Relaxed structures from a DFT study of these cases:
- N on O's site near the interface of amorphous SiO2 on amorphous InGaZnO4 (model 2)
- N on O's site with added H near the interface of amorphous SiO2 on amorphous InGaZnO4 (model 2)

They can include metastable forms and reference structures, such as a clean host or a free molecule. Learned potentials proposed many of the starting structures, and made any amorphous part.

A periodic cell (Ga20HIn20NO149Si35Zn20, charge +4), relaxed in r2SCAN:
246
Lattice="11 0 0 0 11 0 0 0 26.7144" pbc="T T T"
Zn 8.762 1.362 0.077
O 4.537 3.208 0.089
O 1.166 7.021 0.124
O 3.609 9.024 0.121
In 10.687 9.149 0.289
O 6.762 1.491 0.351
Zn 10.781 3.446 0.501
O 7.042 4.012 0.636
O 6.561 9.557 0.703
O 6.623 6.931 0.756
Ga 2.563 10.382 0.83
O 9.387 10.709 0.891
Zn 5.639 0.196 1.19
Zn 2.721 7.677 1.235
O 3.789 0.492 1.529
Zn 0.049 6.097 1.54
Zn 2.795 2.178 1.594
O 9.421 2.543 1.625
O 3.856 6.235 1.637
O 1.321 9.292 1.716
O 0.997 4.35 1.84
O 9.106 5.631 1.816
O 9.617 8.233 2.024
Zn 10.249 0.829 2.266
In 8.059 9.706 2.258
O 1.095 1.402 2.499
In 5.596 6.771 2.573
In 8.072 3.787 2.657
O 3.36 3.235 3.066
In 2.799 5.232 3.053
Ga 8.701 6.955 3.089
O 1.102 6.84 3.157
O 3.444 8.788 3.178
O 6.234 10.741 3.211
O 7.153 8.052 3.361
In 0.51 3.212 3.542
O 6.851 5.34 3.517
Ga 1.569 8.673 3.521
O 8.912 0.121 3.596
O 6.722 2.461 3.589
Ga 4.589 10.096 3.771
Zn 4.855 2.489 3.946
O 9.696 4.002 4.095
Zn 1.82 0.754 4.231
O 3.755 0.649 4.405
Ga 7.346 0.962 4.434
O 4.423 6.294 4.426
O 0.855 10.027 4.598
O 9.339 6.903 4.837
O 1.79 4.626 4.893
In 0.369 6.276 5.127
Zn 10.079 0.113 5.249
O 0.446 1.884 5.208
Ga 5.99 5.242 5.175
Zn 6.894 8.562 5.291
O 4.971 9.144 5.393
Ga 3.769 7.678 5.549
O 1.865 7.847 5.48
O 4.85 3.796 5.655
O 8.647 1.38 5.818
In 9.514 3.238 6.019
O 6.181 1.008 6.065
Ga 3.023 3.852 6.114
O 6.687 6.753 6.136
O 8.364 9.545 6.083
O 7.603 4.33 6.239
Ga 8.501 6.033 6.364
In 4.216 0.417 6.472
Ga 1.194 9.505 6.466
O 2.753 2.073 6.645
O 10.29 5.28 6.611
Zn 6.384 2.929 7.035
O 0.095 10.955 7.009
O 2.847 9.938 7.143
Zn 7.774 0.266 7.23
Ga 0.923 1.601 7.245
O 3.9 6.87 7.202
Ga 9.203 8.768 7.51
O 0.053 8.419 7.589
O 10.647 2.894 7.773
O 2.478 4.468 7.781
Zn 5.718 7.043 7.91
O 8.689 7.032 8.018
Zn 0.444 4.622 8.066
O 4.541 0.666 8.535
O 7.55 1.859 8.465
Ga 2.809 6.186 8.515
O 5.293 3.28 8.641
O 5.574 8.788 8.738
O 8.415 9.945 8.712
Zn 3.35 2.569 8.751
O 1.714 1.531 9.013
O 6.503 5.646 9.031
O 0.971 6.161 9.125
In 3.747 9.795 9.061
Ga 0.723 7.973 9.279
Ga 8.13 6.158 9.568
O 2.576 8.098 9.639
Ga 8.662 2.589 9.709
In 5.839 1.571 9.863
O 9.091 4.495 9.89
O 3.966 5.956 9.933
Zn 9.748 10.607 9.941
Ga 5.256 4.605 10.028
O 9.996 1.471 10.145
H 10.036 4.601 10.107
In 6.931 9.166 10.2
Ga 0.733 1.958 10.457
O 10.989 9.144 10.528
O 3.872 3.281 10.621
O 7.979 7.383 10.947
O 3.289 10.6 10.945
O 0.808 3.745 11.032
O 5.969 10.881 11.141
O 7.481 2.287 11.178
Ga 3.571 7.256 11.224
O 8.477 10.089 11.407
Ga 2.595 4.102 11.597
O 6.095 4.857 11.742
O 5.287 8.078 11.689
In 1.497 10.037 11.773
O 0.912 1.016 12.011
O 10.25 6.63 12.036
O 2.85 5.83 12.326
O 2.762 8.42 12.495
In 4.431 9.904 12.529
In 7.429 0.525 12.58
Zn 10.671 4.099 12.605
In 6.626 6.671 12.551
In 9.419 8.724 12.572
Zn 7.136 3.562 12.718
N 0.063 6.063 12.754
O 2.697 3.418 13.302
Zn 1.587 7.169 13.474
O 0.328 8.961 13.458
O 8.694 4.318 13.614
O 6.359 2.04 13.675
O 8.237 7.427 13.767
In 1.456 1.777 13.905
O 2.192 10.727 13.942
O 10.576 2.762 13.967
O 8.697 10.55 13.954
O 5.621 10.66 13.983
In 3.566 5.011 14.283
O 5.339 6.274 14.278
Si 1.05 9.857 14.679
Si 5.574 1.097 14.766
Si 9.45 3.543 14.871
O 4.073 1.575 15.109
O 2.307 6.457 15.181
O 10.941 10.861 15.277
Si 8.233 7.668 15.415
Si 9.378 10.392 15.414
O 8.445 2.55 15.636
Si 5.388 7.226 15.641
O 4.138 8.249 15.617
O 1.749 2.626 15.718
O 6.71 8.126 15.705
O 9.348 8.791 15.713
O 1.569 8.862 15.805
O 10.146 4.52 15.976
Si 2.678 7.746 16.141
O 6.36 1.081 16.169
Si 3.237 2.458 16.197
O 4.07 3.95 16.158
O 8.511 6.397 16.325
O 8.745 0.157 16.655
Si 7.834 1.479 16.693
O 5.241 6.182 16.857
Si 9.494 5.421 17.179
Si 4.826 4.738 17.44
O 3.228 1.88 17.677
O 2.73 7.501 17.699
O 6.104 3.906 17.878
O 10.511 6.266 18.103
O 7.821 2.027 18.192
O 8.617 4.532 18.179
O 0.763 0.744 18.413
O 3.738 4.853 18.594
Si 7.471 3.525 18.678
Si 2.041 1.734 18.783
O 1.421 3.169 19.187
Si 2.643 7.91 19.269
O 9.879 9.754 19.3
O 3.053 9.444 19.524
Si 10.874 0.027 19.593
Si 10.867 6.57 19.682
O 1.15 7.54 19.725
O 2.902 1.081 19.986
Si 3.831 5.408 20.13
O 3.671 7.004 20.1
O 7.324 3.572 20.267
O 9.936 1.119 20.366
O 0.149 5.142 20.416
O 9.725 7.418 20.474
Si 1.266 3.975 20.587
Si 2.584 10.607 20.561
O 5.29 5.131 20.667
Si 9.313 8.978 20.658
O 0.987 10.492 20.653
O 2.676 4.678 20.972
O 7.725 9.015 21.05
Si 6.49 4.378 21.397
O 0.966 2.87 21.731
Si 9.396 0.593 21.813
O 9.844 9.985 21.884
O 7.78 0.516 21.963
O 3.217 10.517 22.013
O 7.39 5.52 22.068
Si 7.269 9.989 22.294
O 5.859 3.324 22.43
O 5.677 9.871 22.411
O 10.017 1.564 22.944
Si 0.448 2.301 23.134
Si 4.416 10.626 23.055
O 9.534 4.909 23.371
Si 8.214 5.867 23.398
O 8.864 7.362 23.412
O 4.864 1.113 23.474
Si 5.244 2.65 23.728
O 7.87 9.687 23.797
O 1.347 1.234 23.999
O 3.851 3.356 24.249
O 0.502 3.534 24.188
O 0.754 6.099 24.379
O 3.86 9.895 24.39
Si 10.684 4.883 24.47
Si 8.874 8.598 24.45
O 7.349 5.604 24.715
O 6.32 2.841 24.936
O 3.005 7.372 24.92
O 10.299 9.061 25.014
O 5.531 8.135 25.34
Si 3.987 8.597 25.302
Si 1.881 6.363 25.491
Si 1.067 1.28 25.597
Si 3.301 3.527 25.742
O 2.584 4.952 25.945
O 8.143 8.071 25.866
O 10.099 4.874 26.016
O 10.623 1.834 26.072
O 2.222 2.353 26.273
O 1.331 10.847 26.297
Si 6.161 2.922 26.542
Si 6.644 8.232 26.493
In 8.121 5.638 26.572

A periodic cell (Ga20HIn20NO149Si35Zn20, charge +3, net moment 1 μB), relaxed in r2SCAN:
246
Lattice="11 0 0 0 11 0 0 0 26.7144" pbc="T T T"
In 8.352 5.776 0.066
In 0.027 9.011 0.079
O 3.499 9.055 0.102
Zn 9.017 1.193 0.226
O 6.993 1.458 0.165
Zn 10.731 3.532 0.587
O 7.226 3.945 0.551
O 6.645 6.894 0.747
Zn 5.87 0.155 0.881
O 6.766 9.466 0.914
Ga 2.559 10.491 1.089
O 9.734 10.576 1.05
Zn 2.696 7.537 1.203
O 9.751 7.848 1.329
Zn 2.349 2.523 1.691
O 3.946 6.2 1.721
O 4.246 0.017 1.785
O 9.58 2.411 1.831
O 1.485 9.146 1.828
O 1.036 4.056 1.997
O 9.076 5.34 2.087
O 1.626 0.815 2.175
Zn 10.709 6.559 2.348
In 8.432 9.183 2.266
Zn 10.57 0.689 2.477
In 7.9 3.433 2.564
In 5.716 6.614 2.611
O 1.481 6.804 2.97
O 3.429 3.236 3.077
In 2.809 5.2 3.171
O 6.629 1.995 3.379
Ga 4.63 10.205 3.425
O 7.466 7.607 3.469
O 9.031 10.773 3.517
Ga 1.697 8.55 3.632
In 0.046 3.531 3.733
O 6.776 5.038 3.668
O 3.611 8.694 3.721
Ga 8.512 5.963 3.837
O 6.439 10.155 3.787
Zn 4.833 2.35 3.985
O 0.148 1.547 4.215
Zn 1.958 0.784 4.265
O 9.165 4.034 4.398
O 10.068 6.731 4.449
O 3.922 0.554 4.477
Ga 7.339 0.677 4.466
O 4.468 6.175 4.465
O 0.973 9.949 4.64
O 1.534 4.583 5.06
Zn 6.961 8.626 5.147
Zn 10.081 10.926 5.183
Ga 5.787 5.092 5.357
Ga 3.781 7.635 5.476
O 8.682 1.263 5.641
O 4.638 3.555 5.626
O 1.873 7.714 5.576
Ga 2.792 3.522 6.023
O 5.093 8.928 5.991
In 0.311 6.271 6.068
O 8.446 9.504 6.092
O 6.237 0.911 6.223
O 2.32 1.724 6.176
O 6.746 6.729 6.179
In 9.049 3.2 6.381
O 7.095 4.22 6.458
Ga 1.181 9.412 6.469
In 4.382 10.968 6.463
O -0.001 10.873 6.926
O 9.639 5.249 7.105
O 4.053 6.58 7.106
Zn 6.143 2.664 7.227
Zn 7.901 0.361 7.304
Ga 7.854 5.802 7.345
O 2.761 9.849 7.28
Ga 0.878 1.424 7.351
O 10.869 2.941 7.421
Zn 5.621 7.687 7.522
O 0 8.265 7.501
Ga 9.201 8.83 7.598
O 2.793 3.956 7.81
O 8.056 2.232 8.129
O 1.14 6.048 8.219
Ga 2.996 5.739 8.306
O 8.508 7.344 8.445
O 4.515 0.592 8.532
Zn 10.976 4.48 8.599
Zn 3.355 2.338 8.742
O 8.439 10.104 8.782
O 1.664 1.305 9.007
O 5.426 3.062 8.984
O 7.159 5.393 9.078
O 5.504 8.719 9.058
Ga 0.796 7.752 9.244
In 3.64 9.723 9.173
O 2.678 7.795 9.623
Ga 8.636 2.662 9.8
Ga 5.694 4.642 9.859
O 3.946 5.449 9.945
Ga 8.74 6.149 9.935
Zn 9.888 10.623 10.017
O 9.484 4.362 10.127
O 0.413 9.423 10.098
O 10.033 1.536 10.216
In 7.12 9.004 10.273
In 5.318 1.349 10.39
O 10.633 6.751 10.41
Ga 0.816 2.012 10.456
O 3.565 2.457 10.738
O 1.169 3.811 10.849
O 7.345 2.188 11.081
O 3.534 10.617 11.067
Ga 3.659 7.137 11.156
O 7.975 7.23 11.226
Ga 3.031 4.136 11.322
O 6.137 10.632 11.339
O 8.745 9.866 11.548
O 5.919 4.802 11.676
In 1.584 10.055 11.687
O 5.315 7.823 11.811
Zn 10.686 4.632 11.865
N 10.769 6.593 11.939
O 1.07 1.076 11.998
O 2.813 5.818 12.221
In 7.672 0.515 12.446
O 2.782 8.393 12.358
In 9.527 8.222 12.543
Zn 6.78 3.415 12.671
In 4.528 9.639 12.702
In 6.7 6.43 12.768
O 3.576 3.504 13.037
Zn 1.401 7.139 13
In 2.484 1.761 13.308
O 0.343 9.148 13.342
O 6.137 1.828 13.463
O 8.011 4.741 13.493
O 10.38 3.806 13.744
O 9.01 0.886 13.85
O 2.403 10.685 13.845
O 8.16 7.497 13.977
In 3.463 5.186 14.19
H 0.167 3.498 14.257
O 5.471 10.528 14.275
O 5.3 6.277 14.407
Si 1.098 10.002 14.555
Si 9.034 4.249 14.659
Si 5.54 1.059 14.776
O 1.772 2.92 14.937
O 2.046 6.565 14.933
O 4.032 1.66 15.133
O 8.862 9.595 15.138
O 0.106 0.097 15.161
Si 9.489 0.099 15.15
Si 8.103 8.216 15.45
O 8.275 3.084 15.451
O 3.962 8.207 15.586
Si 5.27 7.273 15.727
O 1.459 8.994 15.744
O 9.639 5.252 15.777
O 6.53 8.249 15.82
Si 2.993 2.661 15.946
Si 2.447 7.764 16.005
O 6.453 1.323 16.084
O 3.81 4.119 16.14
O 9.008 0.786 16.518
Si 7.893 1.938 16.535
O 8.823 7.475 16.673
O 5.092 6.267 16.98
Si 9.242 5.999 17.183
O 2.592 2.065 17.339
Si 4.598 4.806 17.452
O 2.442 7.444 17.575
O 5.827 3.883 17.854
O 8.032 5.217 17.904
O 7.952 2.543 18.019
O 10.429 6.16 18.247
O 0.457 0.844 18.378
Si 7.301 3.92 18.541
Si 1.741 1.816 18.681
O 3.567 4.84 18.659
Si 2.479 7.906 19.146
O 1.232 3.227 19.266
O 9.742 9.775 19.322
O 2.886 9.452 19.362
Si 10.697 0.077 19.599
O 2.797 1.084 19.665
Si 10.773 6.558 19.795
O 1.042 7.545 19.761
O 3.555 7.051 19.977
O 7.286 3.939 20.141
Si 3.713 5.466 20.165
O 9.791 1.146 20.429
Si 2.495 10.66 20.384
O 9.622 7.432 20.531
O 0.048 5.169 20.594
O 0.901 10.584 20.58
Si 1.169 3.996 20.692
Si 9.216 8.992 20.687
O 5.168 5.273 20.766
O 2.578 4.729 21.033
O 7.631 9.042 21.052
Si 6.416 4.491 21.398
O 0.934 2.843 21.803
O 3.192 10.649 21.82
Si 9.315 0.591 21.883
O 9.776 9.986 21.905
O 7.696 0.532 22.011
O 5.822 3.262 22.263
O 7.285 5.513 22.267
O 5.571 9.858 22.347
Si 7.159 10.003 22.296
O 9.99 1.515 23.019
Si 4.311 10.637 22.965
Si 0.421 2.256 23.209
O 4.824 1.099 23.424
O 9.567 4.965 23.417
O 8.824 7.394 23.426
Si 8.219 5.878 23.529
Si 5.269 2.63 23.621
O 7.755 9.697 23.786
O 1.359 1.209 24.049
O 3.921 3.37 24.205
O 0.45 3.478 24.258
O 0.899 6.009 24.294
O 3.739 9.874 24.272
Si 8.82 8.661 24.429
Si 10.738 4.891 24.5
O 6.426 2.819 24.761
O 3.206 7.308 24.815
O 7.491 5.625 24.924
O 10.234 9.234 24.913
Si 3.956 8.665 25.311
Si 2.028 6.355 25.396
O 5.553 8.385 25.428
Si 1.183 1.253 25.667
Si 3.439 3.517 25.732
O 8.133 8.134 25.84
O 2.705 4.94 25.95
O 10.196 4.92 26.058
O 10.77 1.828 26.223
O 2.369 2.336 26.284
O 1.488 10.793 26.295
Si 6.347 2.912 26.374
Si 6.683 8.237 26.543
O 1.29 7.143 26.611
O 4.74 3.172 26.698

A periodic cell (Ga20HIn20NO149Si35Zn20, charge +4, net moment 2 μB), relaxed in r2SCAN:
246
Lattice="11 0 0 0 11 0 0 0 26.7144" pbc="T T T"
Zn 8.765 1.356 0.081
O 4.541 3.205 0.078
O 1.165 7.013 0.119
O 3.607 9.013 0.122
O 6.765 1.485 0.345
In 10.69 9.143 0.291
Zn 10.78 3.442 0.493
O 7.048 4.001 0.634
O 6.555 9.551 0.71
O 6.62 6.928 0.761
Ga 2.565 10.374 0.83
O 9.386 10.703 0.896
Zn 5.643 0.194 1.19
Zn 2.724 7.66 1.23
O 3.793 0.483 1.524
Zn 0.056 6.087 1.539
Zn 2.797 2.169 1.581
O 9.432 2.534 1.632
O 3.862 6.223 1.636
O 1.328 9.279 1.717
O 1.003 4.338 1.832
O 9.113 5.624 1.819
O 9.622 8.228 2.022
Zn 10.255 0.813 2.271
In 8.06 9.697 2.26
O 1.104 1.383 2.488
In 5.599 6.763 2.581
In 8.077 3.777 2.657
In 2.808 5.211 3.048
O 3.372 3.216 3.054
Ga 8.713 6.949 3.091
O 1.111 6.825 3.158
O 3.457 8.764 3.184
O 6.244 10.729 3.213
O 7.163 8.043 3.369
In 0.505 3.194 3.525
O 6.855 5.326 3.514
Ga 1.579 8.655 3.521
O 8.923 0.101 3.611
O 6.738 2.441 3.591
Ga 4.602 10.076 3.769
Zn 4.866 2.465 3.932
O 9.702 3.999 4.095
Zn 1.832 0.742 4.224
O 3.767 0.628 4.399
Ga 7.359 0.946 4.447
O 4.43 6.275 4.427
O 0.879 10.008 4.601
O 9.358 6.9 4.835
O 1.796 4.599 4.881
In 0.381 6.248 5.128
O 0.445 1.867 5.188
Ga 6 5.217 5.174
Zn 10.1 0.121 5.253
Zn 6.916 8.56 5.298
O 4.981 9.128 5.399
Ga 3.777 7.658 5.548
O 1.874 7.82 5.495
O 4.853 3.768 5.631
O 8.652 1.369 5.837
In 9.527 3.225 6.017
O 6.19 0.985 6.066
Ga 3.028 3.81 6.091
O 6.705 6.742 6.118
O 8.355 9.544 6.145
O 7.606 4.317 6.236
Ga 8.516 6.023 6.35
In 4.23 0.379 6.466
Ga 1.21 9.485 6.471
O 2.756 2.028 6.625
O 10.295 5.258 6.611
Zn 6.395 2.892 7.021
O 0.114 10.94 6.998
O 3.932 6.841 7.201
O 2.864 9.907 7.155
Zn 7.782 0.255 7.264
Ga 0.94 1.578 7.253
O 0.076 8.431 7.629
Ga 9.227 8.771 7.556
O 10.669 2.864 7.761
O 2.492 4.407 7.767
Zn 5.757 7.065 7.873
O 8.706 7.021 8.004
Zn 0.429 4.59 8.095
O 4.552 0.653 8.532
O 7.524 1.837 8.488
Ga 2.83 6.127 8.479
O 5.272 3.288 8.587
Zn 3.367 2.544 8.711
O 5.598 8.76 8.777
O 8.443 9.919 8.79
O 1.738 1.513 9.028
O 6.519 5.672 9.01
O 1.011 6.154 9.056
In 3.773 9.78 9.071
Ga 0.782 7.948 9.292
Ga 8.171 6.112 9.535
O 2.638 8.06 9.65
Ga 8.646 2.559 9.726
O 9.115 4.456 9.833
In 5.778 1.586 9.913
Ga 5.328 4.581 9.98
O 3.902 5.797 9.951
O 10.014 1.475 10.15
Zn 9.72 10.612 10.059
H 9.982 4.561 10.265
In 6.955 9.109 10.256
Ga 0.754 1.972 10.467
O 0.006 9.093 10.569
O 4.064 3.116 10.704
O 0.989 3.771 10.942
O 8.091 7.3 10.951
O 3.32 10.596 10.957
O 5.989 10.841 11.134
O 7.457 2.273 11.18
Ga 3.684 7.2 11.205
Ga 2.787 4.078 11.535
O 8.498 9.989 11.537
O 6.115 4.848 11.683
O 5.385 8.007 11.699
O 10.593 6.5 11.777
In 1.536 10.04 11.786
O 0.865 1.01 12.034
In 9.541 8.409 12.298
O 3.038 5.783 12.356
O 2.825 8.385 12.439
In 4.481 9.857 12.526
In 7.404 0.532 12.566
In 6.725 6.547 12.636
Zn 7.061 3.523 12.736
Zn 0.382 4.072 12.794
N 0.149 6.027 12.789
O 2.35 3.509 13.295
Zn 1.719 7.164 13.439
O 0.324 8.843 13.441
O 6.207 2.036 13.623
O 8.325 4.559 13.73
O 8.281 7.498 13.732
O 10.403 2.963 13.924
O 2.176 10.635 13.898
O 8.724 0.183 14.025
In 1.186 1.642 14.008
O 5.623 10.622 14.011
In 3.526 4.968 14.311
O 5.306 6.234 14.274
Si 1.025 9.771 14.641
Si 5.565 1.074 14.773
Si 9.258 3.773 14.811
O 4.055 1.532 15.144
O 2.255 6.43 15.186
O 0.005 10.918 15.17
Si 8.212 7.836 15.358
Si 9.375 10.659 15.358
O 8.348 2.741 15.65
Si 5.348 7.216 15.608
O 4.075 8.219 15.597
O 6.642 8.154 15.598
O 9.225 9.06 15.559
O 1.7 2.57 15.707
O 1.502 8.83 15.829
O 10.042 4.705 15.908
O 6.415 1.074 16.142
Si 3.193 2.414 16.195
O 3.997 3.934 16.16
Si 2.626 7.721 16.156
O 8.562 6.685 16.388
O 8.911 0.384 16.7
Si 7.853 1.602 16.681
O 5.199 6.183 16.84
Si 9.448 5.569 17.162
Si 4.761 4.75 17.439
O 3.181 1.88 17.687
O 2.691 7.498 17.715
O 6.022 3.915 17.9
O 8.498 4.692 18.111
O 10.521 6.287 18.129
O 7.808 2.131 18.188
O 0.735 0.744 18.423
O 3.675 4.883 18.591
Si 7.434 3.622 18.66
Si 2.003 1.737 18.801
O 1.387 3.175 19.197
Si 2.62 7.917 19.287
O 9.853 9.748 19.313
O 3.025 9.454 19.527
Si 10.842 0.026 19.601
Si 10.851 6.576 19.711
O 1.139 7.541 19.771
O 2.871 1.089 20.001
Si 3.796 5.42 20.134
O 3.66 7.018 20.11
O 7.339 3.663 20.254
O 9.906 1.118 20.374
O 0.114 5.142 20.439
O 9.705 7.419 20.5
Si 1.235 3.979 20.597
Si 2.555 10.612 20.571
O 5.251 5.124 20.671
Si 9.29 8.977 20.674
O 0.959 10.496 20.663
O 2.641 4.692 20.978
O 7.703 9.014 21.064
Si 6.475 4.408 21.398
O 0.946 2.865 21.735
Si 9.37 0.595 21.823
O 9.82 9.987 21.898
O 7.754 0.518 21.976
O 3.196 10.514 22.02
O 7.345 5.561 22.09
Si 7.247 9.989 22.307
O 5.873 3.322 22.42
O 5.656 9.864 22.419
O 9.995 1.564 22.954
Si 0.428 2.297 23.138
Si 4.398 10.628 23.058
O 9.51 4.916 23.374
Si 8.194 5.882 23.41
O 8.857 7.371 23.425
O 4.854 1.117 23.464
Si 5.248 2.651 23.716
O 7.85 9.691 23.81
O 1.334 1.231 23.996
O 3.858 3.363 24.238
O 0.48 3.533 24.187
O 0.745 6.096 24.374
O 3.85 9.899 24.399
Si 10.668 4.885 24.466
Si 8.865 8.609 24.46
O 7.336 5.616 24.731
O 6.324 2.835 24.927
O 3 7.369 24.914
O 10.291 9.077 25.018
O 5.528 8.134 25.341
Si 3.982 8.594 25.301
Si 1.877 6.358 25.482
Si 1.067 1.274 25.596
Si 3.305 3.525 25.732
O 2.582 4.947 25.935
O 8.141 8.077 25.877
O 10.093 4.874 26.017
O 10.624 1.827 26.075
O 2.226 2.348 26.261
O 1.333 10.841 26.297
Si 6.165 2.917 26.534
Si 6.638 8.229 26.496
In 8.121 5.637 26.581

A periodic cell (Ga20HIn20NO149Si35Zn20, charge +2), relaxed in r2SCAN:
246
Lattice="11 0 0 0 11 0 0 0 26.7144" pbc="T T T"
Zn 8.775 1.312 0.105
O 4.572 3.199 0.056
O 3.598 9.036 0.135
O 1.196 7.009 0.18
O 6.767 1.442 0.293
In 10.726 9.119 0.344
Zn 10.765 3.426 0.544
O 7.076 3.954 0.599
O 6.564 9.533 0.74
O 6.585 6.901 0.755
Ga 2.567 10.384 0.905
O 9.405 10.668 0.929
Zn 5.672 0.199 1.254
Zn 2.779 7.673 1.295
O 3.811 0.516 1.52
Zn 2.775 2.177 1.633
O 9.407 2.486 1.628
Zn 0.086 6.083 1.631
O 3.864 6.189 1.673
O 1.337 9.274 1.772
O 0.995 4.315 1.863
O 9.116 5.596 1.854
O 9.658 8.186 2.042
Zn 10.255 0.8 2.329
In 8.078 9.648 2.291
O 1.112 1.361 2.521
In 5.626 6.705 2.61
In 8.059 3.719 2.679
O 3.367 3.222 3.094
In 2.824 5.227 3.151
Ga 8.786 6.915 3.154
O 3.466 8.75 3.159
O 6.255 10.668 3.22
O 1.125 6.792 3.252
O 7.21 7.979 3.392
O 6.826 5.241 3.525
O 8.924 0.055 3.64
O 6.716 2.348 3.552
In 0.513 3.199 3.576
Ga 1.598 8.623 3.592
Ga 4.614 10.035 3.796
Zn 4.852 2.41 3.968
O 9.652 3.903 4.09
Zn 1.819 0.725 4.306
O 3.772 0.578 4.41
O 4.447 6.247 4.432
Ga 7.351 0.903 4.488
O 0.887 9.968 4.662
O 9.423 6.872 4.886
O 1.805 4.576 4.98
O 0.382 1.842 5.174
Ga 6.014 5.15 5.216
Zn 10.091 0.069 5.299
Zn 6.948 8.509 5.336
In 0.454 6.273 5.363
O 5.013 9.088 5.401
O 1.943 7.811 5.532
O 4.857 3.695 5.631
Ga 3.839 7.622 5.599
O 8.633 1.314 5.872
In 9.533 3.152 6.034
O 6.175 0.929 6.077
Ga 3.054 3.7 6.134
O 6.741 6.691 6.116
O 7.578 4.252 6.225
O 8.346 9.516 6.202
Ga 8.519 5.965 6.383
In 4.224 0.318 6.51
O 2.705 1.905 6.552
O 10.23 5.137 6.613
Ga 1.193 9.44 6.577
O 0.119 10.928 7.012
Zn 6.427 2.84 7.086
O 4.114 6.72 7.154
O 2.884 9.821 7.189
Zn 7.763 0.188 7.325
Ga 0.965 1.518 7.328
Ga 9.196 8.746 7.648
O 0.018 8.454 7.699
O 10.722 2.828 7.78
O 2.674 4.225 7.857
Zn 5.874 6.98 7.975
O 8.702 6.973 8.022
Zn 0.544 4.504 8.055
O 1.178 6.264 8.217
Ga 2.974 6.064 8.406
O 7.531 1.765 8.508
O 4.536 0.575 8.563
O 5.32 3.205 8.644
Zn 3.373 2.514 8.825
O 5.592 8.677 8.848
O 8.372 9.864 8.878
O 6.643 5.539 9.03
O 1.743 1.461 9.076
In 3.751 9.679 9.131
Ga 0.701 7.7 9.383
Ga 8.29 6.047 9.595
O 2.591 7.941 9.69
Ga 8.623 2.491 9.774
O 9.136 4.348 9.879
O 4.035 5.839 9.886
In 5.762 1.5 9.955
Ga 5.354 4.537 10.004
O 9.989 1.388 10.136
H 10.074 4.541 10.082
Zn 9.675 10.514 10.178
In 6.907 9.018 10.392
Ga 0.703 1.936 10.486
O 10.889 6.369 10.493
O 0.035 9.14 10.535
O 4.016 3.09 10.694
O 0.948 3.711 11
O 8.032 7.197 11
O 3.341 10.549 10.983
O 7.43 2.225 11.203
Ga 3.686 7.161 11.207
O 5.978 10.796 11.2
Ga 2.723 3.947 11.627
O 6.02 4.812 11.736
O 8.493 9.836 11.686
O 5.38 7.977 11.79
In 1.521 10.008 11.752
N 10.854 6.466 11.991
O 0.853 0.997 12.051
O 2.962 5.713 12.268
In 9.624 8.172 12.268
Zn 10.813 4.625 12.433
O 2.816 8.32 12.44
In 7.398 0.451 12.607
Zn 6.974 3.473 12.729
In 6.746 6.476 12.695
In 4.376 9.824 12.674
Zn 1.445 7.068 13.076
O 2.628 3.374 13.375
O 0.346 8.966 13.433
O 6.16 2.018 13.629
O 8.205 4.694 13.623
O 10.442 3.373 13.804
O 8.224 7.519 13.798
O 2.357 10.627 13.825
O 8.882 0.688 13.931
In 1.11 1.91 13.875
O 5.667 10.606 14.076
In 3.454 5.066 14.261
O 5.28 6.225 14.32
Si 1.133 9.873 14.56
Si 9.209 4.006 14.717
Si 5.595 1.075 14.818
O 0.114 0.062 15.028
O 2.099 6.523 15.009
Si 9.475 10.936 15.191
O 4.108 1.491 15.284
Si 8.159 8.051 15.342
O 9.025 9.397 15.324
O 8.334 2.955 15.567
Si 5.302 7.219 15.635
O 4.014 8.195 15.589
O 1.642 2.498 15.716
O 6.575 8.182 15.667
O 9.892 4.981 15.841
O 1.492 8.971 15.833
Si 2.51 7.744 16.037
O 6.552 1.122 16.128
O 3.893 3.981 16.142
Si 3.148 2.426 16.175
O 8.726 7.129 16.514
O 9.119 0.65 16.587
Si 7.963 1.77 16.598
O 5.162 6.194 16.885
Si 9.366 5.796 17.151
Si 4.685 4.744 17.41
O 2.547 7.438 17.609
O 3.142 1.976 17.706
O 5.928 3.861 17.858
O 8.271 4.968 17.999
O 7.94 2.324 18.107
O 10.502 6.243 18.205
O 0.714 0.792 18.447
Si 7.382 3.755 18.576
O 3.648 4.86 18.615
Si 1.989 1.78 18.816
Si 2.571 7.914 19.162
O 1.37 3.203 19.265
O 9.835 9.783 19.34
O 2.961 9.466 19.385
Si 10.838 0.055 19.614
Si 10.845 6.578 19.759
O 1.136 7.538 19.78
O 2.867 1.085 19.992
O 3.659 7.066 19.989
Si 3.787 5.472 20.118
O 7.299 3.763 20.181
O 9.917 1.141 20.417
O 0.103 5.163 20.529
O 9.716 7.447 20.547
Si 2.557 10.585 20.5
Si 1.246 4.017 20.656
O 5.233 5.224 20.712
Si 9.304 9.005 20.706
O 0.962 10.492 20.655
O 2.64 4.771 21.004
O 7.721 9.039 21.111
Si 6.455 4.447 21.379
O 0.998 2.893 21.796
Si 9.396 0.614 21.866
O 9.844 10.007 21.932
O 3.25 10.408 21.923
O 7.78 0.536 22.037
O 7.363 5.541 22.119
O 5.843 3.331 22.374
Si 7.28 10.003 22.366
O 5.694 9.863 22.486
O 10.027 1.585 22.99
Si 4.383 10.609 23.028
Si 0.463 2.311 23.186
O 4.782 1.13 23.377
O 9.534 4.917 23.408
Si 8.205 5.865 23.444
O 8.849 7.364 23.454
Si 5.22 2.648 23.673
O 7.898 9.701 23.859
O 1.36 1.23 24.032
O 3.847 3.365 24.234
O 0.507 3.543 24.235
O 0.75 6.105 24.433
O 3.815 9.901 24.373
Si 10.681 4.887 24.515
Si 8.88 8.587 24.508
O 7.351 5.592 24.762
O 6.311 2.791 24.877
O 3.002 7.378 24.943
O 10.311 9.026 25.069
O 5.521 8.174 25.349
Si 3.968 8.62 25.317
Si 1.892 6.362 25.537
Si 1.088 1.268 25.637
Si 3.319 3.521 25.744
O 8.131 8.056 25.904
O 2.608 4.948 25.953
O 10.639 1.817 26.092
O 10.092 4.861 26.052
O 2.242 2.352 26.285
O 1.355 10.837 26.334
Si 6.183 2.883 26.493
Si 6.625 8.22 26.518
In 8.129 5.63 26.626
